Relaxed structures from a DFT study of one Re atom on free-standing monolayer 1H-MoS2 with a vacancy of one Mo and three of its S neighbours (cut from the upper face)

They can include metastable forms and reference structures, such as a clean host or a free molecule. Learned potentials proposed many of the starting structures, and made any amorphous part.

A slab (Mo26ReS51, net moment 3 μB), relaxed in r2SCAN+rVV10:
78
Lattice="14.2758 8.2421 0 -14.2758 8.2421 0 0 0 17" pbc="T T F"
S -1.605 4.684 6.84
S 9.416 7.29 6.84
S -3.215 1.856 6.914
S 1.604 4.559 6.948
S -3.146 12.815 6.948
S 0.025 1.725 7.009
S -4.803 4.561 7.014
S 4.743 4.577 6.993
S -9.562 7.327 7.029
S -6.365 7.312 7.033
S 3.166 7.338 7.001
S 6.307 7.341 6.99
S -3.204 7.352 6.99
S 0.003 7.367 6.972
S -11.116 10.049 6.967
S -7.948 10.062 7.013
S -4.772 10.073 7.001
S -1.592 10.088 6.993
S 1.588 10.095 7.012
S 4.76 10.098 7.033
S 7.925 10.121 7.014
S -6.379 12.798 6.973
S 0.015 12.844 6.966
S 3.149 12.86 7.029
S -1.482 15.6 7.008
S -7.968 4.6 7.072
Mo -1.539 2.88 8.372
Mo 11.012 8.134 8.372
Mo -4.716 2.723 8.539
Mo 1.568 2.74 8.477
Mo -3.178 5.492 8.515
Mo -0.01 5.496 8.483
Mo 3.152 5.492 8.544
Mo 6.331 5.499 8.538
Mo 9.511 5.503 8.483
Mo 7.93 8.248 8.515
Mo -1.597 8.251 8.538
Mo -3.18 11.009 8.544
Mo -1.589 13.756 8.477
Mo 4.736 2.756 8.556
Mo -9.575 5.528 8.615
Mo -6.352 5.493 8.605
Mo -7.948 8.239 8.58
Mo -11.101 8.314 8.566
Mo -4.773 8.251 8.569
Mo 1.58 8.254 8.553
Mo 4.744 8.25 8.569
Mo -6.358 10.989 8.553
Mo -0.019 11.005 8.555
Mo 3.166 11.006 8.579
Mo 6.342 10.997 8.605
Mo 1.525 13.699 8.565
Re -0.774 0.447 8.783
S -13.14 7.586 9.345
S -1.559 4.553 10.032
S 9.552 7.315 10.032
S -2.549 1.472 10.052
S 3.085 1.866 10.12
S -4.709 4.535 10.11
S 1.52 4.534 10.066
S 4.745 4.59 10.103
S 7.94 4.598 10.076
S -6.35 7.338 10.144
S -3.172 7.313 10.096
S -0.012 7.309 10.076
S 3.15 7.315 10.113
S 6.356 7.333 10.096
S -7.95 10.089 10.115
S -4.76 10.098 10.113
S -1.603 10.08 10.103
S 1.563 10.083 10.115
S 4.746 10.072 10.144
S 7.993 10.052 10.11
S 3.08 12.846 10.15
S -3.167 12.901 10.065
S -0.074 12.879 10.119
S -7.959 4.595 10.16
S -9.585 7.393 10.15

A slab (Mo26ReS51, net moment 5 μB), relaxed in r2SCAN+rVV10:
78
Lattice="14.2758 8.2421 0 -14.2758 8.2421 0 0 0 17" pbc="T T F"
S 0.076 1.708 6.865
S -1.579 4.528 6.918
S 1.613 4.522 6.933
S 9.564 7.341 6.919
S 11.133 10.054 6.895
S -3.11 12.822 6.935
S -1.44 15.561 6.867
S -4.759 4.55 7.005
S 4.765 4.555 6.974
S -9.619 7.311 7.031
S -6.368 7.305 7.014
S -3.172 7.301 6.982
S 0.014 7.318 6.961
S 3.19 7.32 6.983
S 6.365 7.334 6.982
S -11.132 9.998 6.977
S -7.941 10.049 6.992
S -4.747 10.057 6.982
S -1.565 10.076 6.975
S 1.6 10.09 6.993
S 4.763 10.099 7.014
S 7.953 10.084 7.005
S -6.332 12.808 6.961
S 6.323 12.83 7.04
S 0.051 12.878 6.979
S 3.132 12.909 7.032
Mo -1.493 2.641 8.413
Mo 11.242 8.211 8.413
Re -0.112 0.065 8.461
Mo 1.539 2.674 8.466
Mo -3.146 5.448 8.524
Mo 0.012 5.44 8.478
Mo 3.175 5.463 8.52
Mo 6.362 5.486 8.522
Mo -4.753 8.226 8.545
Mo -1.574 8.227 8.523
Mo 1.594 8.233 8.531
Mo 4.773 8.24 8.546
Mo 7.983 8.238 8.524
Mo 9.581 10.949 8.544
Mo -9.534 10.967 8.537
Mo -6.336 10.982 8.53
Mo -3.146 10.998 8.521
Mo 0.008 11.01 8.539
Mo -4.707 13.748 8.478
Mo -1.546 13.81 8.467
Mo -6.338 5.477 8.574
Mo -11.22 8.219 8.576
Mo -7.967 8.235 8.563
Mo 3.159 11.018 8.565
Mo 6.361 10.987 8.574
Mo 1.546 13.839 8.58
Mo 4.72 13.756 8.599
S -1.516 4.444 10.016
S 1.549 4.488 10.034
S 9.668 7.328 10.016
S 11.333 9.938 10.024
S -3.114 12.895 10.034
S 3.089 1.816 10.08
S -4.709 4.539 10.103
S 4.766 4.566 10.08
S -6.348 7.325 10.112
S -3.148 7.291 10.082
S 0.008 7.273 10.058
S 3.175 7.3 10.084
S 6.386 7.317 10.082
S -9.599 7.366 10.13
S 7.989 10.046 10.103
S -7.936 10.076 10.095
S -4.738 10.08 10.084
S -1.575 10.069 10.081
S 1.579 10.071 10.097
S 4.756 10.071 10.113
S -6.297 12.836 10.058
S 6.343 12.819 10.135
S -0.033 12.895 10.084
S 3.096 12.864 10.132
S 1.32 15.717 10.063

A slab (Mo26ReS51, net moment 1 μB), relaxed in r2SCAN+rVV10:
78
Lattice="14.2758 8.2421 0 -14.2758 8.2421 0 0 0 17" pbc="T T F"
Re -1.45 0.837 6.536
S 10.927 10.173 6.901
S -1.587 4.721 7.159
S 1.687 4.651 7.248
S 9.394 7.255 7.158
S -3.185 12.698 7.248
S -4.799 4.623 7.291
S 4.787 4.59 7.336
S -9.564 7.338 7.341
S -6.362 7.326 7.343
S -3.188 7.348 7.325
S 6.318 7.328 7.325
S 0.026 7.369 7.311
S 3.202 7.356 7.338
S -4.769 10.033 7.338
S -1.582 10.043 7.336
S -11.001 10.066 7.261
S -7.905 10.06 7.34
S 1.611 10.058 7.34
S 4.75 10.089 7.343
S 7.873 10.087 7.291
S 0.057 12.736 7.261
S -6.369 12.777 7.311
S 3.138 12.855 7.341
S -7.974 4.604 7.353
S 0.178 1.835 7.496
S -1.498 15.412 7.498
Mo -1.554 2.9 8.579
Mo 10.987 8.14 8.578
Mo -4.76 2.748 8.781
Mo 1.73 2.837 8.767
Mo -3.162 5.491 8.836
Mo 0.025 5.498 8.804
Mo 7.94 8.234 8.836
Mo -1.592 13.566 8.767
Mo -4.749 13.714 8.804
Mo -9.572 5.526 8.901
Mo -6.359 5.498 8.89
Mo 3.202 5.527 8.886
Mo 6.361 5.498 8.883
Mo -7.94 8.239 8.897
Mo -4.77 8.224 8.905
Mo -1.581 8.226 8.883
Mo 1.608 8.241 8.896
Mo -11.129 8.316 8.869
Mo 4.769 8.261 8.905
Mo -3.186 10.947 8.886
Mo -9.484 10.994 8.883
Mo -6.334 10.971 8.897
Mo 0.013 10.958 8.883
Mo 3.171 10.998 8.897
Mo 6.335 11 8.89
Mo 1.509 13.722 8.869
S -13.193 7.617 9.573
S -2.991 1.727 10.097
S -1.524 4.494 10.334
S 9.622 7.316 10.333
S 3.128 1.853 10.431
S -4.726 4.527 10.389
S -7.958 4.594 10.447
S 1.571 4.565 10.398
S 4.783 4.585 10.446
S -3.163 7.281 10.436
S 0.01 7.285 10.416
S 6.389 7.34 10.436
S -9.604 7.387 10.438
S -1.58 10.049 10.446
S 7.992 10.072 10.389
S -6.304 12.833 10.416
S -3.168 12.841 10.398
S -0.041 12.848 10.431
S 3.076 12.866 10.438
S -6.36 7.309 10.464
S 3.191 7.334 10.464
S -7.922 10.07 10.455
S -4.756 10.054 10.464
S 1.594 10.067 10.455
S 4.766 10.095 10.464

A slab (Mo26ReS51, net moment 3 μB), relaxed in r2SCAN+rVV10:
78
Lattice="14.2758 8.2421 0 -14.2758 8.2421 0 0 0 17" pbc="T T F"
S 0.093 1.704 6.888
S -3.156 1.844 6.871
S -1.589 4.569 6.887
S 1.593 4.556 6.947
S 9.513 7.326 6.886
S -3.169 12.825 6.938
S -1.478 15.551 6.869
S -7.992 4.616 7.031
S -4.809 4.577 6.955
S 4.738 4.579 6.996
S 7.913 4.585 6.981
S -9.665 7.345 7.043
S -6.41 7.334 7.015
S -3.205 7.319 6.985
S -0.013 7.338 6.974
S 3.162 7.341 6.996
S 6.335 7.353 6.987
S -11.151 10.03 6.984
S -7.969 10.076 7.006
S -4.786 10.073 6.993
S -1.599 10.092 6.983
S 1.572 10.101 6.997
S 4.726 10.121 7.011
S 7.913 10.12 6.952
S 0.029 12.878 6.958
S 3.092 12.935 7.036
Mo 11.224 8.274 8.343
Mo -1.49 2.647 8.359
Mo -4.746 2.741 8.473
Mo 1.541 2.728 8.487
Mo -3.181 5.438 8.501
Mo -0.024 5.459 8.49
Mo 3.147 5.492 8.543
Mo 6.337 5.513 8.537
Mo 9.537 5.531 8.493
Mo -1.605 8.241 8.527
Mo 1.566 8.252 8.545
Mo 7.974 8.28 8.499
Re 14.074 8.321 8.496
Mo -3.185 11.01 8.53
Mo -0.015 11.024 8.541
Mo -1.565 13.767 8.459
Mo 4.72 2.748 8.558
Mo -9.592 5.538 8.595
Mo -6.373 5.498 8.565
Mo -4.79 8.239 8.55
Mo -11.276 8.256 8.587
Mo -8.004 8.259 8.572
Mo 4.747 8.269 8.551
Mo -6.365 11.003 8.55
Mo 3.127 11.04 8.565
Mo 6.331 11.014 8.562
Mo 1.494 13.873 8.575
S -1.574 4.407 9.99
S 9.677 7.416 9.978
S -3.146 12.902 10.045
S 3.063 1.848 10.095
S -4.73 4.52 10.062
S 1.515 4.533 10.059
S -7.966 4.599 10.124
S 4.744 4.595 10.098
S 7.952 4.623 10.077
S -6.383 7.337 10.112
S -3.183 7.28 10.072
S -0.029 7.29 10.07
S 3.154 7.333 10.098
S -9.644 7.388 10.131
S 6.381 7.364 10.075
S 12.603 9.18 10.107
S -7.962 10.094 10.114
S -4.768 10.087 10.097
S -1.605 10.083 10.082
S 1.552 10.093 10.103
S 4.733 10.102 10.11
S 7.996 10.078 10.062
S -0.053 12.902 10.093
S 3.057 12.894 10.125
S 1.29 15.731 10.087

A slab (Mo26ReS51, net moment 3 μB), relaxed in r2SCAN+rVV10:
78
Lattice="14.2758 8.2421 0 -14.2758 8.2421 0 0 0 17" pbc="T T F"
S 0.065 1.718 6.864
S -3.156 1.822 6.893
S -1.591 4.538 6.917
S 1.601 4.532 6.934
S 9.551 7.351 6.918
S -3.123 12.832 6.934
S -1.453 15.571 6.864
S -7.964 4.598 7.041
S -4.772 4.56 7.005
S 4.753 4.565 6.975
S -9.63 7.321 7.032
S -6.38 7.315 7.015
S -3.184 7.311 6.982
S 0.002 7.329 6.962
S 3.178 7.33 6.984
S 6.352 7.344 6.983
S -11.143 10.007 6.977
S -7.953 10.059 6.993
S -4.759 10.067 6.983
S -1.577 10.086 6.975
S 1.588 10.1 6.993
S 4.75 10.11 7.015
S 7.941 10.094 7.005
S -6.345 12.818 6.961
S 0.039 12.888 6.978
S 3.121 12.92 7.032
Mo -1.505 2.65 8.411
Mo 11.229 8.221 8.411
Re -0.125 0.074 8.458
Mo -4.706 2.717 8.544
Mo 1.527 2.684 8.466
Mo 4.73 2.735 8.538
Mo -3.158 5.458 8.524
Mo 0.001 5.45 8.478
Mo 3.163 5.473 8.521
Mo 6.349 5.497 8.523
Mo 9.557 5.516 8.478
Mo -4.765 8.236 8.546
Mo -1.586 8.237 8.523
Mo 1.582 8.243 8.532
Mo 7.971 8.248 8.524
Mo 4.761 8.251 8.547
Mo -6.348 10.992 8.531
Mo -3.158 11.008 8.52
Mo -0.004 11.02 8.539
Mo -1.559 13.82 8.465
Mo -9.568 5.524 8.6
Mo -6.349 5.487 8.575
Mo -11.231 8.23 8.577
Mo -7.978 8.245 8.565
Mo 3.147 11.028 8.565
Mo 6.349 10.997 8.576
Mo 1.534 13.851 8.579
S -2.954 1.706 10.023
S -1.528 4.453 10.015
S 1.536 4.497 10.034
S 9.657 7.339 10.014
S -3.126 12.905 10.033
S 3.076 1.826 10.081
S -4.72 4.548 10.104
S -7.945 4.587 10.136
S 4.753 4.576 10.08
S 7.967 4.604 10.058
S -6.36 7.335 10.113
S -3.159 7.3 10.082
S -0.005 7.283 10.059
S 3.163 7.31 10.085
S 6.374 7.327 10.082
S -9.611 7.377 10.131
S -12.968 7.486 10.061
S -7.948 10.086 10.096
S -4.75 10.09 10.084
S -1.587 10.08 10.081
S 1.566 10.082 10.097
S 4.744 10.082 10.114
S 7.977 10.056 10.104
S -0.045 12.906 10.083
S 3.083 12.876 10.132

A slab (Mo26ReS51, net moment 3 μB), relaxed in r2SCAN+rVV10:
78
Lattice="14.2758 8.2421 0 -14.2758 8.2421 0 0 0 17" pbc="T T F"
S 0.071 1.74 6.901
S -1.589 4.619 6.856
S 1.621 4.581 6.906
S 9.481 7.309 6.856
S 0.009 7.363 6.946
S -11.117 10.022 6.941
S -6.372 12.794 6.946
S -3.157 12.79 6.906
S 0.038 12.859 6.941
S -1.472 15.553 6.901
S -3.148 1.817 6.985
S -4.797 4.558 6.987
S 4.755 4.577 6.963
S -9.613 7.329 7.029
S -6.386 7.307 7.019
S -3.198 7.314 6.981
S 3.185 7.354 6.975
S 6.343 7.354 6.981
S -4.776 10.048 6.975
S -7.955 10.051 6.985
S -1.587 10.077 6.963
S 1.593 10.106 6.985
S 4.755 10.119 7.019
S 7.929 10.117 6.987
S 3.122 12.902 7.029
S -7.974 4.604 7.057
Mo 1.569 2.749 8.421
Mo -1.411 2.808 8.393
Mo 11.138 8.06 8.393
Mo -1.596 13.751 8.421
Mo -4.73 2.731 8.502
Mo 4.733 2.75 8.521
Mo -3.161 5.448 8.508
Mo 0.003 5.493 8.459
Mo 3.167 5.5 8.51
Mo 6.344 5.497 8.513
Mo -4.777 8.232 8.548
Mo -1.589 8.241 8.513
Mo 1.588 8.26 8.525
Mo 4.758 8.263 8.548
Mo 7.977 8.256 8.508
Mo -6.36 10.979 8.525
Mo -3.18 10.991 8.509
Mo -0.015 11.01 8.521
Mo -4.755 13.735 8.459
Re -0.507 0.292 8.61
Mo -9.586 5.534 8.605
Mo -6.356 5.489 8.59
Mo -7.981 8.241 8.563
Mo -11.191 8.293 8.561
Mo 3.148 11.033 8.563
Mo 6.344 11.001 8.59
Mo 1.498 13.787 8.561
S -13.067 7.544 9.851
S -1.515 4.513 10.029
S 1.538 4.534 10.028
S 9.61 7.297 10.029
S -3.158 12.886 10.028
S -2.075 1.198 10.066
S 3.069 1.876 10.081
S -4.706 4.52 10.089
S -7.962 4.597 10.144
S 4.751 4.588 10.071
S 7.947 4.59 10.05
S -6.367 7.338 10.122
S -3.164 7.291 10.07
S -0.001 7.307 10.05
S 3.162 7.322 10.085
S 6.379 7.337 10.07
S -9.624 7.398 10.132
S -7.963 10.091 10.092
S -4.76 10.085 10.085
S -1.598 10.076 10.071
S 1.555 10.092 10.092
S 4.737 10.087 10.122
S 8.008 10.057 10.089
S -0.09 12.889 10.081
S 3.057 12.877 10.132
